Relaxed point defects in Sc2C (P-3m1)

Each is one defect in a periodic cell, named by the atoms that it adds and removes. Nearby atoms may have rearranged, and its site needn't be the most stable one. Unless it was free, the lattice is the bulk crystal's, which may come from another functional.

Os in place of one Sc atom (C18OsSc35, net moment 0.7 μB), relaxed in r2SCAN:
54
Lattice="5.0069 -8.6723 0 -10.0139 0 0 -15.0208 8.6723 -11.2229" pbc="T T T"
C -16.672 -0.005 -11.21
C -13.361 -0.005 -11.21
C -20.023 0.068 -11.21
C -21.637 2.861 -11.211
C -18.413 2.86 -11.209
C -15.017 2.881 -11.168
C -20.024 5.8 -11.21
C -16.696 5.79 -11.168
C -13.336 5.791 -11.168
Os -20.025 1.93 -10.38
Sc -18.356 -0.914 -9.969
Sc -11.677 -0.913 -9.97
Sc -16.725 1.908 -9.969
Sc -13.306 1.908 -9.97
Sc -21.652 4.796 -9.969
Sc -18.394 4.798 -9.969
Sc -20.023 7.712 -9.989
Sc -15.017 4.821 -9.946
Sc -11.689 0.959 -6.874
Sc -8.328 0.959 -6.874
Sc -10.009 3.87 -6.875
Sc -13.342 -1.927 -6.835
Sc -10.009 -1.944 -6.819
Sc -6.675 -1.927 -6.834
Sc -15.016 0.971 -6.835
Sc -16.668 3.866 -6.819
Sc -13.364 3.866 -6.819
C -10.009 0.013 -5.667
C -11.668 2.888 -5.668
C -8.349 2.888 -5.667
C -11.677 -2.889 -5.588
C -8.34 -2.889 -5.588
C -5.002 -2.891 -5.623
C -13.345 0.003 -5.622
C -6.673 0.003 -5.622
C -15.016 2.894 -5.588
Sc -6.658 -3.86 -4.386
Sc -3.346 -3.86 -4.386
Sc -5.002 -0.962 -4.396
Sc -11.677 -0.946 -4.386
Sc -8.341 -0.946 -4.386
Sc -13.333 1.922 -4.386
Sc -10.009 1.93 -4.428
Sc -6.685 1.922 -4.386
Sc -10.009 -3.852 -4.347
Sc -5.003 -4.789 -1.265
Sc -8.318 0.954 -1.265
Sc -1.688 0.953 -1.265
Sc 0.004 -7.675 -1.194
Sc -1.693 -4.831 -1.151
Sc 1.701 -4.831 -1.151
Sc -6.698 -1.94 -1.194
Sc -3.307 -1.94 -1.194
Sc 0.005 -1.892 -1.151

Os in place of one C atom (C17OsSc36, net moment 1.7 μB), relaxed in r2SCAN:
54
Lattice="5.0069 -8.6723 0 -10.0139 0 0 -15.0208 8.6723 -11.2229" pbc="T T T"
C -15.021 2.891 -11.193
Sc -16.69 1.927 -9.99
Sc -13.352 1.927 -9.99
Sc -21.689 4.822 -9.991
Sc -18.366 4.822 -9.991
Sc -15.021 4.818 -9.99
Sc -20.028 7.7 -9.991
Sc -20.028 2.127 -9.923
Sc -23.193 7.609 -9.923
Sc -16.863 7.609 -9.923
Sc -13.354 -1.929 -6.836
Sc -10.014 -1.94 -6.83
Sc -6.673 -1.929 -6.836
Sc -15.021 0.96 -6.842
Sc -11.694 0.97 -6.83
Sc -8.334 0.97 -6.83
Sc -16.693 3.856 -6.842
Sc -13.349 3.856 -6.842
Sc -10.014 3.857 -6.836
C -11.683 -2.891 -5.611
C -8.344 -2.891 -5.611
C -5.007 -2.891 -5.608
C -13.353 0 -5.611
C -10.014 0 -5.611
C -6.675 0 -5.611
C -15.021 2.891 -5.615
C -11.683 2.891 -5.611
C -8.344 2.891 -5.611
Sc -10.014 -3.857 -4.387
Sc -6.679 -3.856 -4.381
Sc -3.335 -3.856 -4.381
Sc -11.694 -0.97 -4.393
Sc -8.334 -0.97 -4.393
Sc -5.007 -0.96 -4.381
Sc -13.354 1.929 -4.387
Sc -10.014 1.94 -4.393
Sc -6.673 1.929 -4.387
Sc -3.165 -7.609 -1.3
Sc 3.165 -7.609 -1.3
Sc 0 -2.127 -1.3
Sc 0 -7.7 -1.232
Sc -5.007 -4.818 -1.233
Sc -1.661 -4.822 -1.232
Sc 1.661 -4.822 -1.232
Sc -6.676 -1.927 -1.233
Sc -3.338 -1.927 -1.233
C -3.311 -5.735 0
C 3.311 -5.735 0
C -5.007 -2.891 -0.029
C -1.696 -2.937 0
C 1.696 -2.937 0
C -6.622 0 0
C -3.391 0 0
Os 0 0 0

One Sc vacancy (C18Sc35, net moment 2.1 μB), relaxed in r2SCAN:
53
Lattice="5.0069 -8.6723 0 -10.0139 0 0 -15.0208 8.6723 -11.2229" pbc="T T T"
C -16.704 0.008 -11.196
C -13.337 0.008 -11.196
C -15.021 2.884 -11.217
C -23.36 5.785 -11.217
C -20.028 5.765 -11.196
C -16.696 5.785 -11.217
Sc -16.719 1.969 -10.031
Sc -13.322 1.969 -10.031
Sc -21.718 4.772 -10.031
Sc -18.337 4.772 -10.031
Sc -15.021 4.818 -10.004
Sc -23.417 7.713 -10.031
Sc -20.028 7.709 -9.979
Sc -16.639 7.713 -10.031
Sc -13.356 -1.925 -6.832
Sc -10.014 -1.931 -6.829
Sc -6.672 -1.925 -6.832
Sc -11.708 0.949 -6.793
Sc -8.32 0.949 -6.793
Sc -15.021 0.959 -6.832
Sc -16.686 3.856 -6.829
Sc -13.355 3.856 -6.829
Sc -10.014 3.884 -6.793
C -11.686 -2.889 -5.62
C -8.341 -2.889 -5.62
C -5.007 -2.893 -5.599
C -13.35 0.001 -5.599
C -10.014 0.01 -5.621
C -6.677 0.001 -5.599
C -15.021 2.887 -5.62
C -11.674 2.886 -5.621
C -8.353 2.886 -5.621
Sc -10.014 -3.854 -4.377
Sc -6.681 -3.844 -4.372
Sc -3.333 -3.844 -4.372
Sc -11.689 -0.973 -4.372
Sc -8.339 -0.973 -4.372
Sc -5.007 -0.964 -4.355
Sc -13.364 1.927 -4.372
Sc -10.014 1.927 -4.365
Sc -6.664 1.927 -4.372
Sc -1.623 -4.791 -1.268
Sc 1.623 -4.791 -1.268
Sc 0 -1.98 -1.268
Sc 0 -7.708 -1.206
Sc -6.676 -1.927 -1.206
Sc -3.338 -1.927 -1.206
Sc -3.401 -7.672 -1.149
Sc 3.401 -7.672 -1.149
Sc -5.007 -4.891 -1.149
C -6.819 -5.699 -0.12
C -3.195 -5.699 -0.12
C -10.014 -0.165 -0.12

One C vacancy (C17Sc36, net moment 0.5 μB), relaxed in r2SCAN:
53
Lattice="5.0069 -8.6723 0 -10.0139 0 0 -15.0208 8.6723 -11.2229" pbc="T T T"
C -15.021 2.891 -11.206
Sc -16.697 1.923 -9.982
Sc -13.345 1.923 -9.982
Sc -21.686 4.824 -9.995
Sc -18.369 4.824 -9.995
Sc -15.021 4.826 -9.982
Sc -20.028 7.696 -9.995
Sc -20.028 2.011 -9.948
Sc -23.293 7.667 -9.948
Sc -16.763 7.667 -9.948
Sc -13.352 -1.927 -6.839
Sc -10.014 -1.925 -6.841
Sc -6.676 -1.927 -6.839
Sc -15.021 0.962 -6.837
Sc -11.681 0.962 -6.841
Sc -8.347 0.962 -6.841
Sc -16.691 3.855 -6.837
Sc -13.35 3.855 -6.837
Sc -10.014 3.854 -6.839
C -11.682 -2.89 -5.611
C -8.345 -2.89 -5.611
C -5.007 -2.891 -5.611
C -13.351 0 -5.611
C -10.014 0 -5.611
C -6.677 0 -5.611
C -15.021 2.891 -5.612
C -11.682 2.89 -5.611
C -8.345 2.89 -5.611
Sc -10.014 -3.854 -4.384
Sc -6.677 -3.855 -4.386
Sc -3.336 -3.855 -4.386
Sc -11.681 -0.962 -4.381
Sc -8.347 -0.962 -4.381
Sc -5.007 -0.962 -4.386
Sc -13.352 1.927 -4.384
Sc -10.014 1.925 -4.381
Sc -6.676 1.927 -4.384
Sc -3.265 -7.667 -1.275
Sc 3.265 -7.667 -1.275
Sc 0 -2.011 -1.275
Sc 0 -7.696 -1.228
Sc -5.007 -4.826 -1.241
Sc -1.658 -4.824 -1.228
Sc 1.658 -4.824 -1.228
Sc -6.683 -1.923 -1.241
Sc -3.331 -1.923 -1.241
C -3.351 -5.804 0
C 3.351 -5.804 0
C -5.007 -2.891 -0.017
C -1.656 -2.868 0
C 1.656 -2.868 0
C -6.702 0 0
C -3.312 0 0
